Relaxed point defects in NbPtGe (Pnma)

Each is one defect in a periodic cell, named by the atoms that it adds and removes. Nearby atoms may have rearranged, and its site needn't be the most stable one. Unless it was free, the lattice is the bulk crystal's, which may come from another functional.

One Nb vacancy (Ge16Nb15Pt16), relaxed in PBEsol:
47
Lattice="-6.4043 0 7.4931 -6.4043 0 -7.4931 6.4043 -7.8713 0" pbc="T T T"
Nb -3.026 -2.926 -5.057
Ge -4.914 -0.916 -4.746
Pt -0.992 -4.869 -4.202
Pt -7.397 -1.034 -4.202
Pt 0.996 -6.887 -3.25
Pt -5.444 -2.921 -3.313
Ge -1.543 -6.887 -2.837
Ge -7.986 -2.954 -2.791
Ge -1.582 -2.949 -2.791
Nb -3.403 -0.988 -2.473
Nb -3.419 -4.931 -2.417
Nb -9.823 -0.972 -2.417
Nb -6.586 -4.903 -1.385
Nb -0.199 -4.907 -1.321
Nb -6.603 -0.997 -1.321
Ge 1.615 -6.887 -0.903
Ge -4.761 -2.945 -0.943
Ge -4.942 -6.887 -0.737
Pt -2.279 -6.887 -0.478
Pt 4.119 -6.887 -0.421
Pt -8.635 -3 -0.43
Pt -2.231 -2.903 -0.43
Pt -4.137 -4.901 0.44
Pt -10.541 -1.002 0.44
Pt 2.286 -4.912 0.459
Pt -4.118 -0.992 0.459
Ge -7.878 -5.013 0.918
Ge -1.64 -4.921 0.908
Ge -8.044 -0.983 0.908
Ge -1.474 -0.891 0.918
Nb 0.199 -6.887 1.339
Nb 0.199 -2.964 1.312
Nb -6.205 -2.939 1.312
Nb 3.369 -6.887 2.444
Nb -3.026 -2.978 2.436
Nb -2.977 -6.887 2.473
Ge -4.914 -4.988 2.747
Ge 1.558 -4.917 2.809
Ge -4.846 -0.987 2.809
Pt -0.969 -4.921 3.272
Pt -7.373 -0.982 3.272
Pt -5.444 -2.983 4.18
Pt 1.016 -6.887 4.253
Ge -1.53 -6.887 4.723
Nb -3.403 -4.915 5.02
Nb -6.586 -1 6.108
Ge -4.761 -2.958 6.55
